Relaxed structures from a DFT study of one HCl molecule in organosilicate glass (SiCOH) with one methyl group to each Si (modelled as Si22C22O33H66)

They can include metastable forms, forms that only their symmetry keeps from distorting, and reference structures, such as a clean host or a free molecule. Many lattices were held, and may come from another functional. Learned potentials proposed many of the starting structures, and made any amorphous part.

A cell of the film with one added HCl (22 C, 1 Cl, 67 H, 33 O and 22 Si atoms), relaxed in r2SCAN+rVV10:
145
Lattice="11.9226 0.101 -0.072 0.0994 11.7058 -0.0318 -0.0716 -0.0326 11.9666" pbc="T T T"
O 4.436 4.669 0.056
O 2.195 3.322 0.449
Si 4.821 0.623 0.714
H 0.14 5.443 0.754
O 6.394 0.289 0.93
O 4.58 2.206 0.886
O 6.966 4.501 0.859
O 10.383 0.233 0.974
Si 3.703 3.569 1.011
H 3.481 7.04 1.109
H 8.032 7.531 1.143
H 4.596 8.41 1.064
H 2.855 8.703 1.053
Si 11.543 1.35 1.206
Si 9.886 10.448 1.241
O 10.837 2.795 1.458
C 3.64 8.062 1.471
H 11.982 9.265 1.686
C 0.11 5.305 1.838
O 4.062 11.55 1.821
O 9.287 4.817 2.026
C 7.593 7.086 2.039
O 8.467 10.585 2.017
Si 7.731 5.251 2.08
H 6.546 7.394 2.09
H 1.102 4.982 2.157
H 11.826 6.377 2.227
C 11.044 9.422 2.232
Si 10.75 4.194 2.285
Si 7.267 11.629 2.305
H 10.594 8.442 2.423
H 8.559 1.929 2.47
H 1.279 11.545 2.549
C 0.698 0.815 2.703
H 1.491 1.563 2.81
C 3.652 4.141 2.755
H 3.279 5.166 2.823
H 8.093 7.52 2.913
C 7.814 1.453 3.118
H 4.668 4.144 3.165
H 11.279 9.879 3.198
H 7.017 2.183 3.285
Si 3.629 8.194 3.315
O 6.157 10.896 3.261
Si 4.531 11.13 3.341
H 3.019 3.509 3.387
O 7.058 4.649 3.441
H 0.119 0.807 3.633
H 1.206 8.012 3.699
O 3.77 9.773 3.742
O 10.939 3.869 3.87
O 4.959 7.434 3.905
H 1.998 6.458 4.032
H 8.286 1.23 4.08
C 2.098 7.543 4.127
H 4.515 1.707 4.242
C 4.077 0.763 4.582
H 3.003 0.91 4.729
Si 7.309 4.875 5.032
H 11.19 8.04 4.998
H 2.119 7.78 5.196
O 8.887 4.722 5.334
H 9.49 7.61 5.317
Si 10.372 4.079 5.376
O 6.916 6.414 5.383
Si 5.543 7.281 5.416
H 6.459 9.546 5.52
Cl 1.014 10.591 5.506
H 4.522 0.521 5.552
H 5.266 3.709 5.732
H 9.699 1.751 5.776
C 10.446 7.877 5.783
H 6.679 2.643 5.862
C 6.323 3.668 6.012
H 11.389 2.023 6.198
C 10.389 2.462 6.241
O 11.3 5.157 6.172
O 4.412 6.416 6.216
C 5.887 8.91 6.204
H 10.306 8.826 6.313
H 4.952 9.428 6.444
H 1.029 9.958 6.655
Si 10.965 6.551 6.947
H 6.398 3.903 7.08
H 6.472 8.779 7.12
H 10.11 2.57 7.295
H 2.084 4.624 7.414
H 11.28 0.197 7.626
H 3.302 0.62 7.601
H 3.661 3.832 7.606
Si 3.884 6.268 7.738
O 0.404 6.837 7.816
H 0.915 0.897 7.867
C 3.032 4.654 7.964
O 9.791 6.276 8.046
O 2.909 7.54 8.052
H 4.612 11.163 8.118
H 4.8 1.195 8.347
O 1.034 9.358 8.314
C 0.123 0.387 8.421
C 4.035 0.412 8.388
H 9.177 11.309 8.38
Si 1.415 7.785 8.634
O 5.164 6.377 8.725
H 11.592 1.203 9.042
H 2.821 4.464 9.021
O 7.588 7.27 9.102
H 0.2 3.335 9.188
Si 9.175 7.043 9.338
H 5.544 9.526 9.278
Si 0.795 10.632 9.338
O 9.892 8.508 9.43
C 8.956 11.199 9.446
H 5.493 3.563 9.46
H 7.897 10.934 9.543
H 7.235 3.78 9.698
Si 6.106 7.189 9.764
Si 3.22 0.376 10.034
H 9.001 0.465 9.964
O 2.204 10.893 10.106
C 6.292 3.551 10.208
C 0.304 3.668 10.225
H 0.71 4.682 10.198
C 5.49 8.874 10.154
O 2.473 1.804 10.27
Si 9.99 9.904 10.252
O 11.573 10.301 10.328
C 1.393 7.468 10.45
H 4.45 8.857 10.495
H 6.369 2.538 10.618
H 11.226 3.819 10.593
H 1.887 6.519 10.693
H 9.048 5.117 10.904
H 10.61 5.94 10.949
C 9.532 6.098 10.872
H 0.381 7.454 10.864
H 6.094 9.332 10.947
H 1.951 8.256 10.967
O 6.18 6.3 11.12
O 4.31 0.118 11.207
Si 1.347 2.513 11.21
Si 5.929 4.756 11.557
H 9.218 6.658 11.756
O 9.505 9.675 11.786
O 0.418 1.342 11.865

A cell of the film (22 C, 66 H, 33 O and 22 Si atoms), relaxed in r2SCAN+rVV10:
143
Lattice="11.9226 0.101 -0.072 0.0994 11.7058 -0.0318 -0.0716 -0.0326 11.9666" pbc="T T T"
O 4.612 4.735 -0.022
O 2.224 3.636 0.128
O 0.771 1.419 0.234
O 6.16 0.204 0.364
Si 4.578 0.586 0.444
O 4.429 2.189 0.486
Si 3.721 3.628 0.77
Si 10.081 10.586 0.811
O 7.034 4.593 1.054
H 2.975 8.729 1.113
O 8.466 10.62 1.055
O 10.567 0.349 1.194
H 4.515 7.856 1.179
H 2.997 6.982 1.398
Si 11.787 1.37 1.505
H 8.415 2.028 1.536
H 8.076 7.468 1.497
H 0.274 5.553 1.588
C 3.514 7.921 1.621
H 11.946 9.237 1.638
Si 7.288 11.603 1.582
H 10.445 8.309 1.708
O 11.142 2.823 1.82
O 4.077 11.657 1.78
C 10.876 9.302 1.867
C 7.849 1.474 2.291
O 9.337 4.651 2.301
Si 7.804 5.176 2.354
C 7.74 7.014 2.432
H 7.035 2.122 2.631
C 3.701 3.985 2.574
C 0.116 5.313 2.645
H 6.715 7.349 2.618
O 6.388 10.832 2.72
Si 10.779 4.087 2.765
H 3.345 4.999 2.782
H 1.375 11.368 2.774
H 10.767 9.546 2.93
C 0.867 0.66 2.995
H 4.722 3.92 2.968
H 8.519 1.298 3.14
H 3.07 3.282 3.127
H 1.077 5.001 3.065
H 11.723 6.328 3.086
Si 4.832 11.144 3.144
H 1.715 1.325 3.186
H 8.362 7.401 3.247
Si 3.619 8.27 3.433
O 7.064 4.501 3.647
O 4.09 9.821 3.671
H 0.257 0.624 3.903
H 1.21 8.587 3.891
O 4.777 7.313 4.09
H 5.119 1.663 4.154
O 10.727 3.547 4.306
H 1.766 6.987 4.423
C 2.037 8.046 4.363
C 4.664 0.725 4.489
H 3.63 0.938 4.779
Si 7.197 4.778 5.248
H 11.493 7.593 5.16
H 5.2 0.392 5.384
H 9.745 7.331 5.394
H 2.136 8.418 5.39
O 6.74 6.306 5.545
O 8.763 4.696 5.647
Si 5.377 7.183 5.599
H 6.362 9.416 5.599
Si 10.14 3.851 5.793
H 5.151 3.578 5.906
C 10.689 7.566 5.9
H 0.168 11.376 6.041
H 9.262 1.574 6.108
H 6.58 2.538 6.062
C 6.205 3.557 6.2
H 1.923 11.242 6.182
H 10.602 8.563 6.343
C 5.769 8.837 6.316
O 4.259 6.358 6.454
H 4.857 9.404 6.534
O 11.169 4.817 6.608
C 9.841 2.283 6.711
C 1.017 11.573 6.703
H 0.989 0.95 6.884
H 10.767 1.789 7.013
Si 10.993 6.319 7.221
H 6.357 8.736 7.233
H 6.266 3.799 7.266
H 3.737 1.197 7.551
H 9.268 2.496 7.621
H 2.245 4.386 7.848
Si 3.92 6.166 8.033
O 0.98 9.062 7.969
H 3.867 3.701 8.064
O 0.428 6.507 8.147
H 4.816 11.561 8.137
H 8.286 11.32 8.196
O 9.728 6.312 8.256
Si 0.838 10.646 8.286
C 4.21 0.786 8.449
C 3.201 4.513 8.369
O 2.903 7.35 8.478
H 4.978 1.495 8.778
Si 1.346 7.694 8.771
O 5.308 6.375 8.854
O 11.311 11.031 8.9
O 9.927 8.797 9.07
O 7.607 7.582 9.221
O 2.017 11.039 9.334
C 8.505 11.295 9.268
H 3.018 4.402 9.443
Si 9.207 7.363 9.38
H 5.198 9.495 9.415
H 6.031 3.707 9.494
H 8.51 0.624 9.647
Si 10.031 10.329 9.619
H 11.173 2.914 9.735
Si 2.974 0.49 9.784
H 0.207 4.303 9.786
H 7.642 10.86 9.784
Si 6.157 7.29 9.895
H 7.713 3.884 10.021
O 2.167 1.868 10.087
C 5.317 8.868 10.304
C 11.769 3.592 10.356
C 6.695 3.662 10.362
C 1.142 7.889 10.592
H 4.318 8.691 10.714
H 6.681 2.64 10.757
H 0.142 8.22 10.882
H 1.854 8.644 10.942
H 5.888 9.441 11.043
H 11.109 4.02 11.117
C 9.634 6.738 11.06
H 1.367 6.95 11.112
O 3.819 11.674 11.104
Si 1.229 2.576 11.216
O 6.398 6.402 11.24
H 10.711 6.567 11.15
O 10.297 10.226 11.22
H 9.125 5.793 11.275
Si 6.14 4.851 11.657
H 9.338 7.458 11.827

A cell of the film with one added HCl (22 C, 1 Cl, 67 H, 33 O and 22 Si atoms), relaxed in r2SCAN+rVV10:
145
Lattice="12.3945 -0.1529 0.0934 -0.1521 12.0076 0.1371 0.0972 0.1353 11.3159" pbc="T T T"
H 4.544 3.776 0.154
H 4.996 2.072 0.284
H 5.128 10.082 0.316
H 11.444 10.893 0.275
C 5.452 11.128 0.276
H 11.752 2.704 0.377
H 1.127 0.716 0.489
H 6.215 3.338 0.516
Si 0.018 5.211 0.513
Si 7.29 11.262 0.476
H 7.658 1.68 0.647
C 5.173 3.067 0.703
C 5.768 6.717 0.766
H 4.722 6.402 0.879
H 9.799 7.211 1.016
H 2.508 1.66 1.056
H 9.131 3.424 1.052
H 8.42 5.04 1.134
C 9.192 8.117 1.108
C 0.874 8.709 1.121
H 1.395 9.672 1.112
H 4.939 11.675 1.077
H 2.466 11.899 1.116
C 1.952 0.73 1.208
O 1.456 4.975 1.246
H 6.398 5.984 1.279
H 5.877 7.671 1.296
H 12.228 8.746 1.497
H 9.799 8.875 1.613
C 8.809 4.213 1.738
O 11.335 5.468 1.758
H 8.348 7.904 1.772
H 1.324 8.088 1.901
O 7.666 10.868 2.017
H 3.953 8.812 2.253
H 7.995 3.827 2.356
Si 4.734 3.156 2.486
O 3.248 3.774 2.675
Si 2.1 4.9 2.724
H 9.158 1.568 2.835
Si 10.225 4.802 2.751
Si 1.294 0.638 2.925
O 2.737 6.334 3.099
O 4.717 1.689 3.198
O 0.438 1.981 3.231
O 9.992 10.649 3.243
O 0.17 11.359 3.208
O 5.787 4.103 3.292
C 3.981 8.875 3.345
Si 8.462 11.214 3.382
H 11.545 8.057 3.501
C 8.6 1.013 3.595
H 7.574 1.399 3.622
O 10.899 3.561 3.561
H 4.963 9.269 3.631
H 3.217 9.594 3.66
O 0.991 4.495 3.825
O 9.785 5.944 3.814
O 2.501 0.474 4.012
Si 3.675 7.223 4.091
Si 11.368 10.463 4.103
Si 12.338 3.114 4.179
O 5.079 6.426 4.341
C 11.79 8.687 4.359
Si 3.872 1.182 4.512
H 0.465 8.73 4.48
H 9.068 1.238 4.559
Si 5.901 5.065 4.587
O 7.706 10.422 4.592
O 8.274 7.855 4.763
O 7.446 5.355 4.86
Si 8.752 6.323 5.005
H 5.054 11.169 5.092
H 11.238 8.29 5.216
O 3.446 2.495 5.389
C 4.908 0.052 5.515
O 2.927 7.378 5.526
O 11.148 11.214 5.547
Si 7.986 9.202 5.63
H 5.826 0.562 5.831
O 5.332 4.28 5.913
C 12.193 2.731 5.967
H 11.387 2.006 6.122
H 0.113 6.28 6.121
H 0.73 2.443 6.244
H 5.653 8.685 6.201
O 2.788 4.853 6.327
Si 3.882 3.665 6.421
O 9.334 9.525 6.486
H 4.218 11.739 6.55
H 11.977 3.627 6.556
C 9.485 6.096 6.675
Si 2.452 6.395 6.742
H 8.82 0.447 6.843
H 6.77 3.559 6.765
H 9.859 5.076 6.803
C 6.556 8.97 6.752
H 10.304 6.797 6.857
Si 10.369 10.716 6.892
C 0.652 6.591 7.022
H 0.395 7.637 7.227
Cl 7.716 2.811 7.26
H 3.853 9.71 7.329
H 6.34 9.876 7.328
C 9.577 0.075 7.539
H 8.734 6.271 7.455
H 6.772 8.178 7.476
H 10.202 0.92 7.845
H 0.299 5.992 7.869
H 2.185 9.681 7.924
O 11.481 10.096 7.904
C 3.99 2.986 8.128
O 3.344 6.755 8.056
C 3.235 9.614 8.224
H 3.185 2.254 8.265
H 4.941 2.483 8.326
H 6.498 5.653 8.279
H 8.899 11.706 8.562
H 3.852 3.775 8.871
H 3.452 10.46 8.886
Si 3.58 8.017 9.072
C 6.422 5.456 9.355
H 5.555 4.811 9.506
Si 11.432 9.719 9.487
O 5.104 7.971 9.608
H 7.313 4.894 9.654
O 0.332 8.931 9.653
O 10.066 8.892 9.774
O 7.698 7.826 10.083
H 0.385 3.539 10.196
H 0.044 11.956 10.178
H 7.939 1.4 10.252
Si 6.277 7.048 10.281
H 10.672 11.902 10.321
H 11.075 3.841 10.447
O 2.6 7.812 10.359
C 11.527 11.249 10.517
H 5.222 11.672 10.629
O 0.281 6.59 10.807
Si 1.052 8.028 10.795
Si 8.772 8.835 10.759
O 8.131 10.334 10.8
C 12.004 3.679 11.005
C 8.183 1.083 11.273
H 9.273 1.118 11.388

A cell of the film with one added HCl (22 C, 1 Cl, 67 H, 33 O and 22 Si atoms), relaxed in r2SCAN+rVV10:
145
Lattice="12.3945 -0.1529 0.0934 -0.1521 12.0076 0.1371 0.0972 0.1353 11.3159" pbc="T T T"
H 4.465 3.771 0.095
H 4.929 2.07 0.231
H 11.85 2.782 0.266
H 6.148 3.343 0.409
Si 0.088 5.292 0.449
H 11.197 10.884 0.429
H 1.055 0.809 0.542
H 5.029 10.009 0.542
C 5.348 11.053 0.457
Si 7.191 11.202 0.541
C 5.113 3.071 0.632
H 7.531 1.618 0.744
C 5.707 6.756 0.734
H 4.654 6.469 0.85
H 9.146 3.527 0.934
H 9.82 7.236 0.93
C 9.18 8.115 1.05
H 2.509 1.655 1.071
H 8.412 5.127 1.11
C 0.79 8.777 1.148
H 2.369 11.897 1.063
C 1.911 0.75 1.22
O 1.503 5.057 1.226
H 6.317 5.999 1.237
H 1.221 9.782 1.184
H 5.843 7.7 1.276
H 4.881 11.623 1.269
H 12.134 8.7 1.541
H 9.761 8.886 1.565
C 8.833 4.281 1.664
O 11.364 5.533 1.661
H 8.353 7.854 1.719
H 1.304 8.161 1.894
O 7.688 10.789 2.042
H 8.042 3.855 2.286
Si 4.743 3.176 2.432
H 3.893 8.933 2.481
O 3.272 3.818 2.669
Si 10.281 4.827 2.657
Si 2.134 4.954 2.709
H 9.156 1.511 2.774
Si 1.338 0.64 2.967
O 4.739 1.71 3.145
O 2.776 6.379 3.109
O 5.845 4.109 3.186
O 10.022 10.596 3.27
O 0.175 11.395 3.278
O 0.554 2 3.35
O 10.974 3.536 3.366
Si 8.491 11.163 3.395
C 8.63 0.971 3.567
H 7.604 1.354 3.62
C 3.958 8.903 3.574
H 11.659 8.076 3.676
O 1.013 4.56 3.805
O 9.9 5.915 3.803
H 4.944 9.289 3.855
O 2.592 0.405 3.982
H 3.196 9.582 3.972
Si 12.359 3.175 4.15
Si 3.725 7.178 4.166
Si 11.382 10.492 4.172
O 5.166 6.423 4.267
Si 3.939 1.164 4.474
H 9.139 1.218 4.504
Si 5.97 5.043 4.506
C 11.861 8.745 4.518
O 7.749 10.391 4.629
O 7.521 5.355 4.739
H 0.535 8.838 4.66
O 8.431 7.85 4.784
Si 8.834 6.286 4.969
H 5.264 11.232 4.951
C 5.031 0.042 5.428
O 3.498 2.453 5.372
H 11.307 8.358 5.378
O 3.035 7.142 5.633
O 11.086 11.296 5.581
Si 8.041 9.165 5.658
H 5.897 0.59 5.818
O 5.396 4.253 5.799
C 12.059 2.938 5.939
H 11.461 2.034 6.097
H 0.221 6.142 6.118
H 5.729 8.502 6.159
H 0.61 2.968 6.381
Si 4.072 3.536 6.44
H 11.529 3.791 6.37
H 4.336 11.619 6.413
O 2.921 4.662 6.636
O 9.335 9.566 6.576
C 9.478 5.99 6.667
C 6.592 8.854 6.733
H 8.677 0.564 6.776
H 9.637 4.922 6.852
Si 2.528 6.221 6.882
H 10.419 6.515 6.852
Si 10.278 10.843 6.922
C 0.712 6.403 7.062
H 3.79 9.532 7.084
H 0.45 7.439 7.307
H 6.298 9.75 7.289
H 8.758 6.348 7.413
C 9.426 0.21 7.492
H 6.837 8.089 7.476
Cl 1.551 0.652 7.827
H 10.044 1.063 7.792
H 2.161 9.624 7.768
H 0.492 11.739 7.801
H 4.445 1.604 7.91
H 0.314 5.764 7.857
C 4.508 2.691 8.026
C 3.226 9.573 8.019
O 11.423 10.372 8.002
H 6.381 5.683 8.235
O 3.319 6.721 8.214
H 5.523 2.941 8.345
H 3.481 10.499 8.543
H 8.741 11.853 8.516
H 3.823 2.976 8.831
Si 3.567 8.098 9.059
C 6.219 5.502 9.305
H 5.258 4.99 9.401
O 5.091 8.1 9.603
Si 11.336 9.841 9.557
H 7.007 4.827 9.657
O 9.973 8.98 9.71
O 0.247 9.059 9.671
O 7.678 7.776 10.043
H 0.518 3.637 10.117
Si 6.208 7.091 10.249
H 7.716 1.372 10.335
H 11.203 3.931 10.327
O 2.587 8.077 10.362
H 12.281 11.866 10.535
H 10.517 11.959 10.458
Si 8.701 8.837 10.721
C 11.359 11.297 10.686
O 0.359 6.682 10.755
Si 1.029 8.169 10.792
O 7.98 10.298 10.801
H 5.059 11.568 10.819
C 12.116 3.766 10.909
C 8.03 1.044 11.332
H 9.123 1.106 11.381

A cell of the film with one added HCl (22 C, 1 Cl, 67 H, 33 O and 22 Si atoms), relaxed in r2SCAN+rVV10:
145
Lattice="12.3945 -0.1529 0.0934 -0.1521 12.0076 0.1371 0.0972 0.1353 11.3159" pbc="T T T"
H 5 2.168 0.183
H 11.842 2.703 0.311
H 6.239 3.412 0.405
Si 0.056 5.222 0.431
H 11.316 10.861 0.42
H 1.187 0.636 0.458
C 5.194 3.161 0.6
C 5.334 11.175 0.635
Si 7.18 11.278 0.592
C 5.61 6.772 0.693
H 5.004 10.132 0.69
H 7.618 1.669 0.815
H 4.567 6.449 0.801
H 9.652 7.233 0.945
H 2.682 1.402 1.004
H 9.151 3.489 1.001
C 9.047 8.137 1.077
H 2.405 11.645 1.121
C 2.003 0.561 1.181
O 1.489 5.008 1.179
H 8.373 5.067 1.202
H 6.247 6.029 1.185
C 0.655 8.669 1.162
H 1.042 9.691 1.225
H 5.712 7.711 1.25
H 11.992 8.538 1.539
H 4.948 11.707 1.512
H 9.662 8.876 1.599
C 8.833 4.231 1.741
O 11.361 5.472 1.667
H 8.208 7.899 1.738
H 1.186 8.063 1.903
O 7.78 10.799 2.019
Si 4.788 3.249 2.393
H 8.07 3.782 2.38
H 3.83 8.995 2.42
O 3.343 3.938 2.627
Si 10.288 4.81 2.701
Si 2.124 4.983 2.663
Si 1.344 0.629 2.897
H 9.21 1.467 2.964
O 4.717 1.762 3.059
O 0.544 2.028 3.082
O 2.649 6.459 3.053
O 5.898 4.127 3.2
O 10.034 10.55 3.342
O 0.174 11.406 3.3
Si 8.498 11.103 3.434
O 10.965 3.544 3.474
C 3.882 8.961 3.512
H 7.579 1.281 3.644
C 8.607 0.898 3.679
O 1.04 4.526 3.77
O 9.922 5.947 3.799
H 11.772 8.088 3.815
H 4.866 9.336 3.814
H 3.119 9.642 3.905
O 2.551 0.526 3.988
Si 0.02 3.268 3.989
Si 3.63 7.238 4.098
O 5.051 6.446 4.152
Si 11.404 10.504 4.233
Si 3.943 1.247 4.413
Si 5.954 5.146 4.461
O 7.667 10.249 4.544
C 11.92 8.785 4.644
H 9.013 1.109 4.673
O 7.47 5.606 4.652
H 0.583 8.918 4.837
H 5.242 11.29 4.834
Si 8.898 6.293 5.011
O 8.761 7.905 5.045
C 5.027 0.095 5.329
O 3.573 2.556 5.313
H 11.337 8.41 5.491
O 2.973 7.217 5.581
O 11.096 11.35 5.606
H 5.906 0.623 5.715
Si 8.043 9.196 5.73
O 5.436 4.388 5.8
C 12.304 2.675 5.855
H 11.63 1.825 5.979
H 5.957 7.962 6.04
H 0.898 2.541 6.136
H 0.183 6.11 6.073
H 4.348 11.661 6.317
Si 4.109 3.64 6.402
H 11.938 3.512 6.458
H 9.58 4.552 6.601
O 2.936 4.744 6.585
C 9.453 5.64 6.639
C 6.556 8.651 6.645
O 9.12 9.931 6.704
Si 2.49 6.288 6.832
H 9.134 1.09 6.973
H 10.395 6.087 6.965
C 0.668 6.396 7.013
H 5.928 9.489 6.953
Si 10.309 11.001 6.992
H 3.637 9.668 7.132
H 0.359 7.419 7.259
H 8.7 5.861 7.403
C 9.812 0.536 7.63
H 6.867 8.13 7.556
H 0.309 5.742 7.814
H 2.015 9.722 7.845
H 10.634 1.2 7.916
H 4.087 1.752 7.964
C 4.49 2.77 7.987
O 11.377 10.297 7.998
C 3.085 9.678 8.077
H 5.567 2.697 8.167
H 6.311 5.796 8.171
O 3.251 6.821 8.167
H 9.246 0.288 8.533
Cl 6.302 11.655 8.48
H 3.356 10.587 8.624
H 4.043 3.282 8.844
Si 3.471 8.171 9.06
C 6.133 5.586 9.231
H 5.169 5.077 9.297
H 6.981 10.911 9.318
Si 11.298 9.819 9.549
H 6.911 4.895 9.577
O 5.003 8.184 9.59
O 0.161 8.979 9.673
O 9.901 9.019 9.767
O 7.584 7.84 10.035
H 0.443 3.551 10.114
Si 6.111 7.149 10.213
H 7.716 1.454 10.396
H 11.126 3.817 10.386
O 2.514 8.066 10.378
H 12.321 11.836 10.463
H 10.56 11.954 10.513
O 0.314 6.596 10.717
Si 8.612 8.874 10.739
C 11.404 11.277 10.677
Si 0.946 8.101 10.793
O 7.863 10.345 10.785
C 12.065 3.677 10.932
H 4.981 11.749 11.055
C 8.062 1.098 11.371
H 9.158 1.118 11.382
H 4.672 4.016 11.373

A cell of the film with one added HCl (22 C, 1 Cl, 67 H, 33 O and 22 Si atoms), relaxed in r2SCAN+rVV10:
145
Lattice="12.3945 -0.1529 0.0934 -0.1521 12.0076 0.1371 0.0972 0.1353 11.3159" pbc="T T T"
H 5.179 2.199 0.113
H 11.315 10.839 0.323
H 1.095 0.772 0.41
H 5.073 10.22 0.449
C 5.438 11.249 0.351
H 11.389 2.809 0.527
Si 7.286 11.293 0.458
C 5.463 3.117 0.634
H 6.55 3.218 0.605
H 7.865 1.67 0.696
Si 12.248 5.104 0.675
C 5.693 6.795 0.72
H 4.653 6.478 0.867
H 9.671 7.168 0.898
H 2.575 1.546 0.972
C 9.107 8.1 1.011
H 2.348 11.79 0.992
C 1.925 0.677 1.115
C 0.794 8.735 1.086
H 1.288 9.71 1.065
H 4.986 11.851 1.148
O 1.339 4.894 1.201
H 6.34 6.062 1.212
H 5.814 7.749 1.247
H 9.133 3.571 1.252
H 8.342 5.133 1.513
H 12.152 8.74 1.496
H 9.759 8.824 1.509
H 8.27 7.918 1.692
O 11.342 5.593 1.93
H 1.284 8.124 1.851
C 8.829 4.292 2.016
O 7.735 10.861 1.969
Si 4.83 3.175 2.352
O 3.302 3.735 2.362
H 3.768 8.892 2.413
Si 2.154 4.832 2.612
H 8.091 3.817 2.664
Si 1.305 0.627 2.845
H 9.343 1.511 2.755
O 2.806 6.27 2.924
O 4.778 1.701 3.049
Si 10.288 4.885 2.962
O 0.447 1.978 3.134
O 5.777 4.15 3.243
O 10.027 10.56 3.247
O 0.189 11.355 3.217
Si 8.521 11.194 3.34
C 8.744 1.001 3.516
H 7.739 1.438 3.513
C 3.782 8.856 3.508
O 11.021 3.633 3.7
H 11.74 8.059 3.658
O 1.177 4.412 3.824
H 4.741 9.269 3.836
O 2.546 0.51 3.898
H 2.981 9.506 3.875
Si 0.074 3.23 4.099
O 9.912 6.006 4.067
Si 3.603 7.116 4.076
Si 11.396 10.47 4.137
O 5.081 6.462 4.295
Si 3.934 1.205 4.367
H 9.211 1.221 4.481
Si 5.923 5.105 4.541
C 11.864 8.73 4.511
O 7.699 10.466 4.546
H 0.513 8.831 4.748
O 7.47 5.443 4.76
O 8.328 7.933 4.874
H 5.059 11.155 4.866
Si 8.742 6.387 5.127
O 3.544 2.529 5.24
C 4.967 0.03 5.324
H 11.242 8.335 5.322
O 2.779 6.985 5.462
O 11.122 11.298 5.531
H 5.918 0.491 5.609
Si 7.955 9.307 5.659
C 0.027 2.746 5.864
O 5.402 4.319 5.853
H 11.702 1.78 6.081
H 1.009 2.386 6.185
H 5.612 8.738 6.154
H 0.101 5.935 6.327
Si 4.094 3.521 6.413
H 4.303 11.711 6.371
H 12.134 3.425 6.606
O 9.242 9.729 6.559
O 2.931 4.609 6.708
C 6.483 9.074 6.727
H 8.971 0.816 6.819
Si 2.473 6.168 6.843
C 9.301 6.104 6.857
Si 10.338 10.88 6.9
H 9.554 5.05 7.016
H 10.189 6.703 7.085
C 0.675 6.284 7.193
H 6.218 9.991 7.262
H 0.388 7.325 7.383
H 3.71 9.844 7.356
C 9.648 0.326 7.527
H 5.374 1.795 7.526
H 6.699 8.316 7.486
H 8.533 6.382 7.587
H 10.353 1.077 7.897
C 4.594 2.489 7.853
H 2.025 9.71 7.892
O 11.426 10.23 7.918
O 3.38 6.857 8.001
H 0.39 5.695 8.071
H 3.755 1.896 8.229
H 6.288 5.764 8.188
C 3.066 9.696 8.228
H 8.894 11.987 8.513
H 4.995 3.076 8.68
H 3.212 10.541 8.91
Si 3.482 8.099 9.047
H 5.138 5.089 9.336
C 6.12 5.565 9.253
Si 11.342 9.745 9.47
H 6.883 4.857 9.593
O 4.993 8.147 9.63
O 0.204 8.902 9.611
O 9.955 8.93 9.681
Cl 2.652 3.973 9.963
O 7.601 7.832 9.989
Si 6.14 7.137 10.223
H 7.938 1.466 10.275
H 12.305 3.422 10.346
O 2.476 7.795 10.298
H 0.053 11.848 10.299
H 10.7 11.948 10.339
C 11.479 11.217 10.572
H 10.671 4.018 10.683
Si 8.669 8.845 10.674
O 8.016 10.336 10.739
H 5.181 11.765 10.702
Si 0.944 8.034 10.767
O 0.161 6.603 10.852
C 11.636 3.771 11.138
H 2.279 4.414 11.139
C 8.261 1.082 11.249
H 9.355 1.034 11.253
H 5.136 4.09 11.39
